Relaxed structures: C2/m TaTe2(20-1) on Fm-3m K2Se(111)

3 cells of TaTe2(20-1) on 4 of K2Se(111), with [132] along [10-1]; the film is strained by −1.9% and −3.4% in the plane and +2.2% along its normal. The learned potential PET-MAD placed the film on the substrate, for up to three pairs of terminations. DFT then relaxed up to 6 Å on each side of the interface, with the rest of the substrate held and the rest of the film rigid, and the same atoms of each slab alone.

The interface (40 K, 20 Se, 18 Ta and 36 Te atoms), relaxed in r2SCAN+rVV10:
114
Lattice="10.7991 0 0 -5.3996 9.3523 0 0 0 48" pbc="T T F"
K 2.698 1.564 7.129
K 8.097 1.564 7.129
K -0.002 6.24 7.129
K 5.398 6.24 7.129
Se 0 3.121 8.205
Se 5.4 3.121 8.205
Se -2.699 7.797 8.205
Se 2.7 7.797 8.205
K 0.005 0.008 9.336
K 5.405 0.008 9.336
K -2.694 4.685 9.336
K 2.705 4.685 9.336
K 0 3.117 11.524
K 5.4 3.117 11.524
K -2.7 7.794 11.524
K 2.7 7.794 11.524
Se 0 0 12.626
Se 5.4 0 12.626
Se -2.7 4.676 12.626
Se 2.7 4.676 12.626
K 2.7 1.559 13.728
K 8.099 1.559 13.728
K 0 6.235 13.728
K 5.4 6.235 13.728
K 0 0 15.933
K 5.4 0 15.933
K -2.7 4.676 15.933
K 2.7 4.676 15.933
Se 2.7 1.559 17.035
Se 8.099 1.559 17.035
Se 0 6.235 17.035
Se 5.4 6.235 17.035
K 0 3.117 18.137
K 5.4 3.117 18.137
K -2.7 7.794 18.137
K 2.7 7.794 18.137
K 2.7 1.559 20.341
K 8.099 1.559 20.341
K 0 6.235 20.341
K 5.4 6.235 20.341
Se 0 3.117 21.444
Se 5.4 3.117 21.444
Se -2.7 7.794 21.444
Se 2.7 7.794 21.444
K 5.399 0.002 22.544
K 2.706 4.672 22.543
K 5.4 9.348 22.532
K 8.097 4.674 22.552
K -0.013 3.107 24.762
K 5.424 3.129 24.791
K -2.714 7.754 24.767
K 2.716 7.77 24.757
Se 2.716 4.662 25.831
Se 0.006 9.335 25.812
Se 5.389 9.322 25.807
Se -2.694 4.668 25.855
K 2.67 1.507 26.849
K 0.012 6.219 26.937
K 8.12 1.525 27.015
K 5.419 6.26 27.168
Te 0.702 1.762 29.91
Te 4.266 1.784 29.95
Te -2.929 8.075 29.881
Te 2.446 4.838 29.955
Te 0.632 8.06 29.961
Te -1.015 4.967 30.138
Te 4.257 7.998 30.374
Te 7.866 1.788 30.495
Te 6.082 4.879 30.464
Ta 2.462 0.725 31.945
Ta 3.923 3.623 31.946
Ta 2.119 6.768 31.886
Ta -1.29 7.241 31.944
Ta 5.681 0.562 31.95
Ta 10.074 0.896 32.017
Ta 0.815 3.598 31.963
Ta 6.424 7.242 32.005
Ta 8.251 4.097 32.096
Te 6.097 2.852 33.524
Te 4.277 5.966 33.474
Te 2.478 9.053 33.487
Te 0.52 5.848 33.764
Te 2.447 2.747 33.989
Te -1.063 2.791 33.993
Te -2.903 6.027 33.995
Te -4.684 9.072 34.013
Te -1.202 9.064 33.995
Te 7.594 1.616 36.962
Te 4.118 1.687 37.017
Te 5.794 4.733 36.962
Te 2.319 4.804 37.017
Te 0.519 7.922 37.017
Te 3.994 7.851 36.962
Te 0.42 1.635 37.502
Te -1.379 4.752 37.502
Te -3.179 7.87 37.502
Ta 9.04 0.374 38.921
Ta 7.241 3.492 38.921
Ta 5.441 6.609 38.921
Ta 5.828 0.596 38.986
Ta 4.028 3.714 38.986
Ta 2.228 6.831 38.986
Ta 2.624 0.826 39.055
Ta 0.824 3.943 39.055
Ta -0.976 7.061 39.055
Te -1.364 2.682 40.51
Te -3.164 5.799 40.51
Te -4.964 8.916 40.51
Te 5.759 2.635 40.962
Te 2.257 2.694 41.016
Te 0.457 5.812 41.016
Te 3.959 5.753 40.962
Te -1.343 8.929 41.016
Te 2.16 8.87 40.962

The strained slab of C2/m TaTe2(20-1) alone (18 Ta and 36 Te atoms), relaxed in r2SCAN+rVV10:
54
Lattice="10.7991 0 0 -5.3996 9.3523 0 0 0 24" pbc="T T F"
Te 0.865 1.812 6.395
Te 4.389 1.829 6.426
Te 2.596 4.882 6.438
Te -2.788 8.141 6.393
Te 0.757 8.108 6.444
Te -0.857 5.04 6.623
Te 8.023 1.838 6.92
Te 6.216 4.95 6.923
Te 4.395 8.054 6.883
Ta 5.828 0.643 8.44
Ta 2.61 0.793 8.448
Ta 0.96 3.654 8.446
Ta 4.076 3.664 8.438
Ta 2.244 6.806 8.357
Ta -1.147 7.295 8.443
Ta 10.208 0.97 8.499
Ta 8.362 4.125 8.539
Ta 6.563 7.285 8.5
Te 6.228 2.899 10.025
Te 4.411 6.015 9.953
Te 2.619 9.106 9.953
Te 0.666 5.905 10.258
Te 2.583 2.805 10.478
Te -0.935 2.859 10.459
Te -2.759 6.053 10.463
Te -4.55 9.126 10.497
Te -1.055 9.117 10.478
Te 7.735 1.676 13.431
Te 5.936 4.793 13.431
Te 4.136 7.91 13.431
Te 4.26 1.746 13.485
Te 2.46 4.864 13.485
Te 0.66 7.981 13.485
Te 0.562 1.695 13.97
Te -1.238 4.812 13.97
Te -3.038 7.929 13.97
Ta 9.182 0.434 15.389
Ta 7.382 3.551 15.389
Ta 5.583 6.669 15.389
Ta 5.969 0.656 15.454
Ta 2.766 0.885 15.523
Ta 4.17 3.773 15.454
Ta 0.966 4.003 15.523
Ta 2.37 6.891 15.454
Ta -0.834 7.12 15.523
Te -1.222 2.741 16.979
Te -3.022 5.859 16.979
Te -4.822 8.976 16.979
Te 5.901 2.695 17.43
Te 4.101 5.812 17.43
Te 2.301 8.93 17.43
Te 2.398 2.754 17.484
Te 0.599 5.871 17.484
Te -1.201 8.989 17.484
